Relaxed point defects in Ca3Al2Cu2S2O5 (I4/mmm)

Each is one defect in a periodic cell, named by the atoms that it adds and removes. Nearby atoms may have rearranged, and its site needn't be the most stable one. Unless it was free, the lattice is the bulk crystal's, which may come from another functional.

Cu in place of one O atom (Al18Ca27Cu19O44S18, charge -2, atomic moments summing to 0.5 μB), loosely relaxed in r2SCAN:
126
Lattice="11.1223 0 0 0 11.1223 0 5.5612 5.5612 12.7978" pbc="T T T"
Ca 1.901 1.949 0.016
Ca 9.207 1.946 0.005
O 11.112 10.624 0.017
O 9.211 3.884 1.634
Al 11.122 4.09 1.621
Al 3.747 3.722 1.72
Al 7.375 3.724 1.713
O 1.915 3.862 1.702
Al 11.12 7.486 1.74
Al 3.778 7.423 1.765
Al 7.348 7.411 1.76
Al 11.12 10.9 1.771
Al 3.749 11.107 1.752
Al 7.377 11.116 1.751
O 1.926 7.457 1.942
O 3.651 1.863 2.05
O 3.761 5.572 2.039
O 9.194 7.452 1.959
O 3.813 9.26 2.048
O 7.309 9.258 2.011
O 1.933 10.972 2.011
O 9.184 10.971 2.033
O 7.481 1.876 2.072
O 7.353 5.562 2.058
O 5.565 11.192 2.132
Cu 11.1 1.961 2.178
O 5.556 3.672 2.155
O 11.127 5.778 2.165
O 5.563 7.386 2.176
O 11.121 9.178 2.331
Ca 5.561 1.873 3.542
Ca 1.864 5.532 3.503
Ca 9.253 5.535 3.493
Ca 5.567 9.262 3.542
Ca 5.558 5.533 3.553
Ca 1.921 9.213 3.553
Ca 9.198 9.207 3.555
Ca 9.103 1.633 3.717
Ca 2.005 1.661 3.684
S 11.105 3.434 3.946
S 3.696 7.382 4.939
S 7.42 7.38 4.943
S 3.621 3.696 4.96
S 7.493 3.693 4.964
S 11.12 7.336 5.018
S 3.736 11.065 4.986
S 7.377 11.05 4.996
S 11.119 11.076 5.074
Cu 5.555 3.708 6.372
Cu 3.65 5.491 6.443
Cu 7.477 5.486 6.444
Cu 11.119 5.456 6.403
Cu 5.557 7.364 6.416
Cu 3.651 13 6.429
Cu 7.462 13 6.431
Cu 11.12 13.031 6.442
Cu 9.521 3.704 6.508
Cu 12.72 3.707 6.51
Cu 9.269 7.348 6.459
Cu 12.97 7.354 6.459
Cu 3.703 9.209 6.452
Cu 7.421 9.195 6.473
Cu 11.115 9.214 6.457
Cu 5.56 11.11 6.489
Cu 9.264 11.108 6.491
Cu 12.968 11.112 6.485
S 5.562 5.572 7.909
S 5.558 12.997 7.853
S 13.062 5.624 8.05
S 5.556 9.224 7.95
S 9.235 9.239 7.959
S 13.012 9.243 7.952
S 9.212 12.943 7.986
S 13.029 12.946 7.989
S 9.184 5.624 8.054
Ca 11.121 7.399 9.219
Ca 11.12 11.134 9.213
Ca 11.123 14.868 9.164
Ca 7.443 11.148 9.259
Ca 14.799 11.143 9.251
Ca 7.426 14.836 9.261
Ca 14.815 14.837 9.262
Ca 7.377 7.413 9.358
Ca 14.869 7.42 9.357
O 5.556 11.215 10.49
O 11.115 9.258 10.57
O 11.124 13.008 10.63
O 5.559 14.796 10.556
O 11.124 5.586 10.702
O 9.281 14.848 10.749
O 7.396 5.55 10.827
O 14.848 5.559 10.815
O 9.257 7.423 10.777
O 12.984 7.43 10.753
O 7.433 9.311 10.773
O 14.817 9.313 10.811
O 9.305 11.137 10.771
O 12.94 11.128 10.76
O 7.451 12.989 10.825
O 14.79 12.985 10.812
O 12.966 14.85 10.777
Al 9.271 5.572 10.992
Al 12.974 5.581 10.991
O 5.564 7.448 10.996
Al 9.304 9.281 10.972
Al 12.931 9.279 10.974
Al 5.569 9.402 11.019
Al 5.561 13.001 10.988
Al 9.311 12.998 10.98
Al 12.935 12.99 10.978
Al 5.559 5.488 11.102
Ca 11.11 7.407 12.664
O 9.488 9.268 12.745
O 12.719 9.253 12.742
O 5.598 9.896 12.685
Ca 11.12 11.128 12.729
Ca 14.731 11.202 12.734
Ca 11.131 14.855 12.69
O 9.377 5.552 12.777
O 12.882 5.595 12.777
Ca 7.549 11.209 12.776
O 9.422 12.997 12.773
O 12.832 12.966 12.771
O 16.669 13.07 12.768
Ca 7.514 14.808 12.764
Ca 14.725 14.799 12.766

Cu in place of one S atom (Al18Ca27Cu19O45S17, charge -1), relaxed in r2SCAN:
126
Lattice="11.1223 0 0 0 11.1223 0 5.5612 5.5612 12.7978" pbc="T T T"
Ca 1.802 1.802 0.104
Ca 9.317 1.801 0.104
Ca 1.799 9.319 0.101
Ca 9.319 9.319 0.104
O 11.117 11.122 0.057
Al 3.718 3.717 1.761
Al 7.404 3.718 1.763
Al 11.122 3.765 1.756
Al 3.719 7.402 1.761
Al 7.402 7.401 1.762
Al 11.121 7.352 1.754
Al 3.766 11.121 1.755
Al 7.354 11.121 1.756
O 11.12 1.92 1.888
O 11.121 9.196 1.885
O 1.921 11.121 1.883
O 9.198 11.121 1.89
Al 11.121 11.119 1.931
O 3.717 1.861 2.042
O 7.406 1.861 2.037
O 1.862 3.717 2.039
O 9.26 3.715 2.038
O 1.862 7.402 2.036
O 9.259 7.402 2.039
O 3.718 9.259 2.037
O 7.404 9.258 2.036
O 5.561 3.711 2.067
O 3.713 5.559 2.068
O 7.41 5.559 2.07
O 5.561 7.407 2.07
O 11.121 5.559 2.199
O 5.56 11.121 2.198
Ca 1.84 1.841 3.473
Ca 9.28 1.841 3.477
Ca 5.563 1.876 3.536
Ca 1.875 5.559 3.535
Ca 5.562 5.559 3.52
Ca 9.245 5.557 3.537
Ca 5.561 9.245 3.535
Ca 1.842 9.278 3.47
Ca 9.278 9.278 3.474
Cu 11.12 11.116 4.651
S 11.123 3.617 4.95
S 3.704 3.704 4.912
S 7.417 3.704 4.915
S 3.704 7.415 4.914
S 7.416 7.415 4.916
S 11.122 7.501 4.949
S 3.618 11.124 4.948
S 7.499 11.123 4.949
Cu 5.558 3.713 6.412
Cu 9.278 3.694 6.409
Cu 12.969 3.692 6.407
Cu 3.714 5.557 6.412
Cu 7.407 5.557 6.414
Cu 11.126 5.56 6.354
Cu 5.558 7.406 6.414
Cu 9.276 7.423 6.409
Cu 12.971 7.424 6.411
Cu 3.695 9.278 6.405
Cu 7.424 9.276 6.409
Cu 11.118 9.392 6.442
Cu 5.56 11.126 6.354
Cu 9.392 11.12 6.44
Cu 12.844 11.119 6.442
Cu 11.117 12.842 6.439
Cu 3.694 12.969 6.408
Cu 7.425 12.971 6.412
S 5.561 5.559 7.934
S 9.259 5.558 7.882
S 12.986 5.559 7.882
S 9.234 9.235 7.942
S 13.005 9.235 7.941
S 5.56 9.259 7.882
S 5.561 12.986 7.883
S 9.234 13.007 7.945
S 13.005 13.005 7.941
Ca 11.12 7.417 9.246
Ca 7.418 11.122 9.246
Ca 11.12 11.121 9.231
Ca 14.824 11.122 9.245
Ca 11.12 14.823 9.246
Ca 7.409 7.407 9.317
Ca 14.833 7.408 9.319
Ca 7.408 14.833 9.317
Ca 14.833 14.832 9.318
O 11.122 5.559 10.626
O 5.56 11.12 10.625
O 9.279 7.412 10.742
O 12.961 7.413 10.744
O 7.412 9.279 10.744
O 11.121 9.271 10.735
O 14.83 9.28 10.743
O 9.27 11.12 10.734
O 12.971 11.12 10.732
O 7.413 12.962 10.747
O 11.121 12.971 10.732
O 14.829 12.962 10.744
O 9.279 14.83 10.746
O 12.961 14.829 10.747
O 7.423 5.558 10.815
O 14.818 5.558 10.807
O 5.561 7.423 10.81
O 5.561 14.818 10.811
Al 9.295 5.56 11.017
Al 12.949 5.561 11.017
Al 5.559 9.293 11.017
Al 9.262 9.261 11.001
Al 12.98 9.262 11.003
Al 5.56 12.947 11.016
Al 9.263 12.979 11.002
Al 12.979 12.978 11.002
Al 5.558 5.56 11.09
Ca 11.122 7.451 12.724
Ca 7.45 11.121 12.722
Ca 11.121 11.121 12.715
Ca 14.792 11.12 12.723
Ca 11.121 14.79 12.721
O 9.457 5.562 12.784
O 12.791 5.56 12.784
O 9.293 9.292 12.782
O 12.95 9.294 12.784
O 5.56 9.451 12.784
O 5.558 12.787 12.782
O 9.296 12.946 12.783
O 12.948 12.946 12.783

Cu in place of one S atom (Al18Ca27Cu19O45S17, charge -3, atomic moments summing to 1.1 μB), loosely relaxed in r2SCAN:
126
Lattice="11.1223 0 0 0 11.1223 0 5.5612 5.5612 12.7978" pbc="T T T"
Ca 1.813 1.814 0.144
Ca 9.314 1.811 0.147
Ca 1.81 9.314 0.142
Ca 9.31 9.311 0.145
O 11.122 11.123 0.065
Al 3.729 3.728 1.764
Al 7.395 3.729 1.763
Al 11.124 3.769 1.754
Al 3.73 7.394 1.763
Al 7.397 7.395 1.764
Al 11.122 7.354 1.754
Al 3.769 11.124 1.755
Al 7.355 11.122 1.754
O 11.125 1.937 1.877
O 11.125 9.187 1.875
O 1.937 11.123 1.875
O 9.187 11.123 1.876
O 3.727 1.869 2.016
O 7.396 1.869 2.011
O 1.869 3.727 2.014
O 9.255 3.727 2.011
O 1.869 7.396 2.01
O 9.255 7.397 2.016
O 3.728 9.255 2.01
O 7.396 9.255 2.014
Al 11.123 11.123 1.967
O 5.562 3.714 2.093
O 3.715 5.561 2.093
O 7.409 5.562 2.092
O 5.563 7.409 2.092
O 11.124 5.562 2.161
O 5.562 11.123 2.161
Ca 1.833 1.832 3.512
Ca 9.292 1.831 3.511
Ca 5.562 1.867 3.541
Ca 1.868 5.562 3.541
Ca 5.562 5.562 3.533
Ca 9.256 5.562 3.541
Ca 1.832 9.292 3.511
Ca 5.562 9.255 3.541
Ca 9.291 9.291 3.511
Cu 11.124 11.123 4.564
S 3.702 3.702 4.937
S 7.415 3.703 4.936
S 11.118 3.741 4.908
S 3.703 7.416 4.936
S 7.416 7.416 4.938
S 11.121 7.378 4.908
S 3.74 11.119 4.908
S 7.378 11.121 4.908
Cu 11.121 9.393 6.227
Cu 9.391 11.124 6.226
Cu 12.843 11.116 6.229
Cu 11.114 12.846 6.227
Cu 9.309 3.641 6.427
Cu 12.923 3.639 6.422
Cu 5.555 3.698 6.42
Cu 3.698 5.556 6.42
Cu 7.421 5.557 6.422
Cu 11.122 5.557 6.419
Cu 5.557 7.421 6.422
Cu 9.313 7.481 6.425
Cu 12.924 7.481 6.423
Cu 3.641 9.31 6.426
Cu 7.482 9.313 6.425
Cu 5.557 11.121 6.419
Cu 3.639 12.923 6.423
Cu 7.481 12.925 6.424
S 5.561 5.56 7.942
S 9.249 5.563 7.904
S 12.995 5.558 7.902
S 5.563 9.249 7.904
S 5.559 12.994 7.902
S 9.227 9.226 8.002
S 13.024 9.219 8.008
S 9.22 13.024 8.011
S 13.019 13.019 8
Ca 11.123 11.122 9.131
Ca 11.124 7.43 9.238
Ca 7.43 11.123 9.239
Ca 14.816 11.121 9.238
Ca 11.122 14.816 9.239
Ca 7.413 7.414 9.324
Ca 14.833 7.413 9.322
Ca 7.413 14.833 9.324
Ca 14.832 14.832 9.321
O 11.123 5.562 10.618
O 5.561 11.123 10.618
O 11.123 9.278 10.724
O 9.279 11.123 10.723
O 12.968 11.123 10.724
O 11.124 12.967 10.724
O 7.427 5.563 10.813
O 14.819 5.562 10.81
O 5.562 7.427 10.812
O 9.284 7.415 10.77
O 12.964 7.414 10.775
O 7.415 9.284 10.771
O 14.832 9.283 10.775
O 7.414 12.963 10.776
O 14.831 12.962 10.767
O 5.561 14.819 10.811
O 9.283 14.832 10.777
O 12.963 14.831 10.768
Al 9.297 5.563 11.02
Al 12.95 5.561 11.018
Al 5.563 9.296 11.019
Al 9.266 9.266 10.989
Al 12.98 9.265 10.988
Al 5.561 12.95 11.019
Al 9.266 12.98 10.989
Al 12.981 12.981 10.989
Al 5.561 5.561 11.101
Ca 11.124 11.123 12.587
Ca 11.124 7.448 12.732
Ca 7.448 11.124 12.734
Ca 14.798 11.122 12.732
Ca 11.122 14.798 12.733
O 9.458 5.566 12.781
O 12.791 5.56 12.78
O 9.323 9.323 12.78
O 12.922 9.324 12.779
O 5.564 9.456 12.781
O 5.558 12.789 12.781
O 9.326 12.92 12.78
O 12.926 12.925 12.779

Cu in place of one S atom (Al18Ca27Cu19O45S17, charge -2, atomic moments summing to 0.6 μB), loosely relaxed in r2SCAN:
126
Lattice="11.1223 0 0 0 11.1223 0 5.5612 5.5612 12.7978" pbc="T T T"
Ca 1.816 1.816 0.125
Ca 9.311 1.812 0.133
Ca 1.812 9.311 0.13
Ca 9.306 9.307 0.128
O 11.121 11.121 0.067
Al 3.723 3.722 1.769
Al 7.394 3.728 1.756
Al 11.129 3.766 1.756
Al 3.729 7.393 1.756
Al 7.401 7.399 1.769
Al 11.115 7.356 1.756
Al 3.766 11.129 1.756
Al 7.356 11.115 1.756
O 11.124 1.93 1.885
O 11.123 9.193 1.887
O 1.93 11.122 1.885
O 9.193 11.122 1.887
O 3.72 1.867 2.043
O 7.395 1.865 2
O 1.867 3.72 2.042
O 9.257 3.726 2
O 1.865 7.394 2
O 9.255 7.402 2.044
O 3.727 9.257 1.999
O 7.402 9.255 2.043
Al 11.123 11.123 1.957
O 5.56 3.713 2.082
O 3.714 5.56 2.081
O 7.409 5.562 2.083
O 5.563 7.409 2.082
O 11.123 5.561 2.17
O 5.562 11.122 2.17
Ca 1.826 1.825 3.488
Ca 9.278 1.844 3.491
Ca 5.562 1.87 3.536
Ca 1.871 5.562 3.536
Ca 5.561 5.562 3.526
Ca 9.253 5.56 3.536
Ca 1.844 9.278 3.492
Ca 5.561 9.252 3.537
Ca 9.297 9.297 3.49
Cu 11.126 11.124 4.605
S 3.708 3.708 4.919
S 7.421 3.702 4.92
S 11.128 3.691 4.92
S 3.702 7.422 4.919
S 7.413 7.414 4.925
S 11.118 7.432 4.921
S 3.691 11.127 4.92
S 7.433 11.119 4.922
Cu 11.161 9.398 6.326
Cu 12.85 11.077 6.327
Cu 9.398 11.162 6.326
Cu 11.077 12.85 6.325
Cu 5.558 3.708 6.415
Cu 9.297 3.666 6.425
Cu 12.953 3.667 6.404
Cu 3.707 5.559 6.415
Cu 7.415 5.557 6.419
Cu 11.128 5.562 6.373
Cu 5.556 7.415 6.418
Cu 9.295 7.454 6.407
Cu 12.957 7.456 6.419
Cu 3.667 9.297 6.424
Cu 7.454 9.295 6.408
Cu 5.561 11.128 6.373
Cu 3.668 12.954 6.403
Cu 7.456 12.957 6.42
S 5.561 5.562 7.938
S 9.259 5.566 7.894
S 12.988 5.556 7.893
S 5.565 9.258 7.894
S 9.253 9.253 7.925
S 5.556 12.988 7.893
S 12.992 12.991 7.922
S 13.032 9.211 8.013
S 9.214 13.029 8.014
Ca 11.127 7.425 9.242
Ca 7.424 11.126 9.243
Ca 11.123 11.122 9.177
Ca 14.819 11.118 9.242
Ca 11.118 14.819 9.243
Ca 7.41 7.411 9.309
Ca 14.836 7.407 9.33
Ca 7.407 14.836 9.331
Ca 14.833 14.833 9.308
O 11.122 5.561 10.628
O 5.559 11.122 10.628
O 9.281 7.419 10.735
O 7.419 9.281 10.736
O 11.119 9.276 10.727
O 9.276 11.119 10.727
O 12.969 11.125 10.728
O 11.125 12.969 10.727
O 14.825 12.963 10.735
O 12.963 14.825 10.735
O 7.425 5.564 10.814
O 14.818 5.558 10.813
O 5.563 7.424 10.814
O 12.964 7.409 10.784
O 14.835 9.28 10.784
O 7.409 12.963 10.785
O 5.557 14.818 10.813
O 9.281 14.835 10.784
Al 9.294 5.57 11.019
Al 12.95 5.552 11.019
Al 5.57 9.294 11.018
Al 9.262 9.263 10.997
Al 12.98 9.264 10.991
Al 5.552 12.95 11.019
Al 9.264 12.98 10.992
Al 12.982 12.982 10.998
Al 5.56 5.56 11.1
Ca 11.123 11.122 12.624
Ca 11.134 7.446 12.731
Ca 7.446 11.135 12.733
Ca 14.799 11.109 12.731
Ca 11.108 14.798 12.732
O 9.445 5.593 12.783
O 9.298 9.297 12.784
O 12.918 9.326 12.776
O 5.593 9.444 12.783
O 16.651 12.799 12.783
O 9.327 12.917 12.777
O 12.947 12.947 12.784
O 12.8 16.651 12.783

Cu in place of one S atom (Al18Ca27Cu19O45S17, charge -4, atomic moments summing to 0.6 μB), loosely relaxed in r2SCAN:
126
Lattice="11.1223 0 0 0 11.1223 0 5.5612 5.5612 12.7978" pbc="T T T"
Ca 1.816 1.817 0.146
Ca 9.31 1.814 0.149
Ca 1.814 9.31 0.148
Ca 9.307 9.308 0.147
O 11.124 11.122 0.068
Al 3.729 3.728 1.77
Al 7.388 3.735 1.75
Al 11.134 3.771 1.758
Al 3.735 7.388 1.752
Al 7.396 7.395 1.77
Al 11.112 7.353 1.759
Al 3.77 11.133 1.758
Al 7.352 11.112 1.758
O 11.126 1.941 1.864
O 11.123 9.184 1.865
O 1.94 11.124 1.865
O 9.183 11.121 1.864
O 3.726 1.875 2.031
O 7.393 1.87 1.979
O 1.875 3.725 2.031
O 9.253 3.73 1.98
O 1.871 7.394 1.98
O 9.249 7.398 2.032
O 7.398 9.249 2.033
O 3.73 9.253 1.98
Al 11.123 11.123 1.971
O 5.562 3.715 2.097
O 3.715 5.561 2.097
O 7.408 5.562 2.097
O 5.563 7.408 2.097
O 11.124 5.562 2.152
O 5.562 11.122 2.152
Ca 1.828 1.828 3.516
Ca 9.287 1.836 3.514
Ca 5.566 1.867 3.542
Ca 1.868 5.567 3.543
Ca 5.562 5.562 3.536
Ca 9.255 5.556 3.542
Ca 1.837 9.287 3.517
Ca 5.556 9.255 3.543
Ca 9.294 9.294 3.517
Cu 11.123 11.122 4.518
S 3.709 3.711 4.945
S 7.42 3.699 4.938
S 11.141 3.786 4.876
S 11.101 7.334 4.877
S 3.698 7.422 4.938
S 7.408 7.409 4.949
S 3.786 11.142 4.874
S 7.332 11.101 4.878
Cu 11.173 9.386 6.116
Cu 12.857 11.072 6.117
Cu 9.383 11.177 6.114
Cu 11.068 12.859 6.117
Cu 9.326 3.587 6.434
Cu 12.906 3.62 6.42
Cu 5.561 3.688 6.423
Cu 3.686 5.564 6.422
Cu 7.431 5.551 6.425
Cu 11.121 5.556 6.44
Cu 5.549 7.433 6.424
Cu 9.336 7.499 6.422
Cu 12.907 7.533 6.432
Cu 3.581 9.33 6.432
Cu 7.499 9.335 6.423
Cu 5.554 11.117 6.44
Cu 3.621 12.906 6.419
Cu 7.526 12.909 6.434
S 5.56 5.561 7.947
S 9.25 5.554 7.906
S 12.994 5.566 7.904
S 5.554 9.248 7.906
S 5.564 12.994 7.904
S 9.231 9.229 7.997
S 13.015 13.013 7.994
S 13.059 9.187 8.161
S 9.192 13.053 8.153
Ca 11.124 11.12 9.089
Ca 11.127 7.433 9.243
Ca 7.433 11.125 9.243
Ca 14.813 11.119 9.242
Ca 11.12 14.813 9.242
Ca 7.418 7.418 9.317
Ca 14.828 14.828 9.315
Ca 14.835 7.41 9.351
Ca 7.411 14.834 9.351
O 11.123 5.562 10.62
O 5.561 11.123 10.621
O 11.117 9.277 10.735
O 9.279 11.116 10.733
O 12.97 11.129 10.735
O 11.13 12.968 10.733
O 7.426 5.567 10.817
O 14.821 5.557 10.818
O 5.567 7.425 10.819
O 9.285 7.416 10.759
O 12.964 7.399 10.836
O 7.417 9.285 10.759
O 14.847 9.284 10.834
O 7.401 12.962 10.832
O 14.83 12.962 10.757
O 5.557 14.82 10.816
O 9.285 14.845 10.831
O 12.963 14.829 10.757
Al 12.949 5.549 11.028
Al 9.297 5.573 11.029
Al 5.575 9.297 11.028
Al 9.263 9.263 10.988
Al 12.982 9.264 10.968
Al 5.551 12.95 11.029
Al 9.265 12.981 10.97
Al 12.983 12.982 10.989
Al 5.563 5.561 11.107
Ca 11.125 11.123 12.551
Ca 11.143 7.451 12.737
Ca 7.452 11.144 12.74
Ca 14.795 11.102 12.737
Ca 11.103 14.794 12.739
O 9.461 5.607 12.787
O 9.308 9.309 12.784
O 12.901 9.346 12.77
O 5.61 9.461 12.787
O 16.638 12.786 12.787
O 9.347 12.9 12.771
O 12.939 12.939 12.784
O 12.785 16.636 12.787

Cu in place of one Ca atom (Al18Ca26Cu19O45S18, charge -1), loosely relaxed in r2SCAN:
126
Lattice="11.1223 0 0 0 11.1223 0 5.5612 5.5612 12.7978" pbc="T T T"
Ca 5.537 1.852 0.032
Ca 9.299 1.851 0.028
O 7.419 3.712 0.01
O 3.76 3.787 -0.001
Ca 1.857 5.547 0.011
Ca 5.562 5.56 0.005
Ca 9.273 5.562 0.002
O 3.714 7.415 0.008
O 7.417 7.409 0.007
O 11.123 7.415 0.007
Ca 1.857 9.289 0.02
Ca 5.565 9.267 0.007
Ca 9.268 9.266 -0.001
O 7.419 11.121 0.01
Ca 1.856 1.851 0.246
Al 3.715 3.712 1.785
Al 7.419 3.708 1.793
Al 11.12 3.715 1.782
Al 3.705 7.414 1.792
Al 7.417 7.412 1.784
Al 11.131 7.413 1.792
Al 3.715 11.115 1.783
Al 7.418 11.122 1.793
Al 11.117 11.113 1.781
O 3.739 1.852 1.913
O 11.095 1.852 1.913
O 1.856 3.688 1.973
O 1.854 11.129 1.953
O 7.417 1.854 2.058
O 5.567 3.711 2.074
O 9.269 3.713 2.076
O 3.707 5.563 2.079
O 7.418 5.563 2.062
O 11.13 5.563 2.082
O 1.857 7.415 2.06
O 5.562 7.412 2.056
O 9.273 7.412 2.055
O 3.71 9.265 2.082
O 7.418 9.263 2.055
O 11.128 9.264 2.081
O 5.569 11.115 2.077
O 9.266 11.115 2.079
Cu 1.827 1.867 3.415
Ca 5.528 1.852 3.523
Ca 9.301 1.852 3.523
Ca 1.86 5.524 3.527
Ca 5.563 5.56 3.535
Ca 9.272 5.562 3.536
Ca 1.857 9.304 3.526
Ca 5.566 9.266 3.535
Ca 9.271 9.266 3.535
S 3.699 3.689 4.868
S 7.416 3.71 4.905
S 11.134 3.687 4.865
S 3.71 7.413 4.908
S 7.416 7.411 4.914
S 11.126 7.41 4.907
S 3.693 11.133 4.867
S 7.417 11.119 4.903
S 11.139 11.139 4.864
Cu 5.541 3.705 6.375
Cu 9.286 3.705 6.374
Cu 12.975 3.688 6.36
Cu 3.709 5.537 6.377
Cu 11.126 5.536 6.374
Cu 7.413 5.553 6.416
Cu 5.556 7.409 6.417
Cu 9.277 7.41 6.409
Cu 12.978 7.409 6.405
Cu 3.708 9.284 6.376
Cu 7.414 9.273 6.408
Cu 11.125 9.284 6.372
Cu 5.541 11.123 6.372
Cu 9.287 11.123 6.371
Cu 12.974 11.135 6.364
Cu 3.691 12.971 6.363
Cu 7.413 12.974 6.396
Cu 11.138 12.972 6.368
S 5.563 5.557 7.899
S 9.272 5.56 7.894
S 12.977 5.552 7.88
S 5.564 9.267 7.894
S 9.271 9.266 7.89
S 12.976 9.271 7.879
S 5.558 12.976 7.876
S 9.273 12.975 7.876
S 12.977 12.974 7.889
Ca 7.42 7.415 9.332
Ca 11.126 7.417 9.279
Ca 14.829 7.416 9.277
Ca 7.42 11.129 9.268
Ca 11.125 11.123 9.269
Ca 14.829 11.124 9.268
Ca 7.419 14.82 9.271
Ca 11.127 14.823 9.269
Ca 14.828 14.823 9.268
O 11.132 5.557 10.724
O 14.826 5.556 10.722
O 12.979 7.415 10.743
O 11.13 9.272 10.732
O 14.828 9.273 10.729
O 5.563 11.13 10.718
O 9.273 11.13 10.723
O 12.978 11.121 10.747
O 11.128 12.973 10.749
O 5.56 14.82 10.716
O 9.275 14.82 10.717
O 7.418 5.54 10.762
O 5.549 7.414 10.774
O 9.286 7.413 10.775
O 7.418 9.288 10.755
O 7.418 12.975 10.75
O 14.829 12.973 10.752
O 12.978 14.826 10.752
Al 5.56 5.554 11.027
Al 9.275 5.553 11.028
Al 12.978 5.562 11.026
Al 5.562 9.274 11.027
Al 9.273 9.273 11.027
Al 12.979 9.266 11.028
Al 5.565 12.975 11.022
Al 9.272 12.976 11.023
Al 12.978 12.973 11.028
O 16.636 9.354 12.796
O 9.336 16.599 12.796
O 16.62 16.594 12.795

Cu in place of one Ca atom (Al18Ca26Cu19O45S18, charge -2, atomic moments summing to 0.6 μB), loosely relaxed in r2SCAN:
126
Lattice="11.1223 0 0 0 11.1223 0 5.5612 5.5612 12.7978" pbc="T T T"
Ca 5.536 1.853 0.009
Ca 9.3 1.852 0.008
Ca 1.858 5.535 0.013
Ca 5.582 5.577 0.01
Ca 9.253 5.58 0.007
Ca 5.583 9.249 0.019
Ca 9.253 9.249 0.01
Ca 1.857 9.295 0.012
Ca 1.859 1.852 0.265
O 3.778 1.852 1.807
O 11.06 1.854 1.803
Al 3.714 3.708 1.757
Al 7.419 3.701 1.784
Al 11.122 3.711 1.752
O 1.857 3.773 1.806
Al 3.708 7.414 1.786
Al 7.419 7.412 1.777
Al 11.13 7.414 1.785
O 1.858 11.054 1.81
Al 3.713 11.118 1.756
Al 7.42 11.127 1.785
Al 11.124 11.119 1.753
O 7.419 5.565 2.036
O 1.858 7.413 2.044
O 5.572 7.413 2.039
O 9.266 7.413 2.038
O 7.418 9.262 2.034
O 7.418 1.853 2.051
O 5.577 3.718 2.09
O 9.261 3.719 2.091
O 3.724 5.573 2.091
O 11.116 5.574 2.094
O 3.726 9.255 2.091
O 11.116 9.255 2.092
O 5.578 11.108 2.09
O 9.261 11.109 2.09
Ca 5.503 1.852 3.494
Ca 9.329 1.854 3.493
Ca 1.857 5.502 3.495
Ca 5.567 5.56 3.534
Ca 9.27 5.562 3.533
Ca 1.859 9.326 3.495
Ca 5.568 9.264 3.535
Ca 9.271 9.266 3.533
Cu 12.894 13.032 4.453
S 3.719 3.716 4.857
S 7.416 3.706 4.902
S 11.105 3.724 4.866
S 3.709 7.408 4.901
S 7.417 7.411 4.909
S 11.124 7.413 4.9
S 3.739 11.089 4.872
S 7.418 11.118 4.899
S 11.114 11.112 4.862
Cu 12.976 11.145 6.343
Cu 3.679 12.967 6.336
Cu 5.539 3.714 6.372
Cu 9.277 3.723 6.379
Cu 12.982 3.693 6.377
Cu 3.733 5.534 6.37
Cu 11.105 5.54 6.374
Cu 7.409 5.551 6.424
Cu 5.555 7.407 6.423
Cu 9.275 7.41 6.419
Cu 12.973 7.41 6.378
Cu 3.726 9.274 6.379
Cu 7.414 9.27 6.419
Cu 11.106 9.279 6.374
Cu 5.549 11.101 6.377
Cu 9.284 11.096 6.373
Cu 7.413 12.968 6.376
Cu 11.134 12.981 6.394
S 5.581 5.576 7.944
S 9.254 5.578 7.938
S 12.98 5.554 7.859
S 5.579 9.247 7.937
S 9.252 9.246 7.945
S 12.976 9.275 7.857
S 5.554 12.974 7.856
S 9.272 12.969 7.861
S 12.982 12.97 7.954
Ca 11.122 7.415 9.265
Ca 14.835 7.414 9.264
Ca 7.417 11.118 9.266
Ca 11.132 11.125 9.253
Ca 14.825 11.128 9.25
Ca 7.418 14.829 9.266
Ca 11.132 14.821 9.255
Ca 14.826 14.821 9.252
Ca 7.418 7.413 9.373
O 11.142 5.556 10.68
O 14.815 5.556 10.682
O 12.98 7.414 10.739
O 11.142 9.271 10.682
O 14.816 9.272 10.68
O 5.558 11.139 10.675
O 9.277 11.137 10.682
O 7.419 12.974 10.745
O 5.558 14.809 10.68
O 9.276 14.81 10.68
O 7.419 5.541 10.828
O 5.545 7.415 10.833
O 9.289 7.413 10.833
O 7.418 9.286 10.829
O 12.979 11.123 10.755
O 11.129 12.973 10.751
O 14.828 12.974 10.756
O 12.98 14.826 10.756
Al 5.543 5.537 11.019
Al 9.294 5.536 11.023
Al 12.977 5.562 11.01
Al 5.543 9.292 11.022
Al 9.293 9.29 11.023
Al 12.979 9.265 11.011
Al 5.566 12.973 11.01
Al 9.272 12.974 11.012
Al 12.977 12.975 11.006
O 12.981 9.276 12.795
O 9.418 9.415 12.779
O 16.54 9.423 12.777
O 9.286 12.975 12.796
O 12.977 12.973 12.792
O 16.675 12.975 12.794
O 9.421 16.534 12.779
O 16.542 16.531 12.776
O 12.979 16.676 12.794
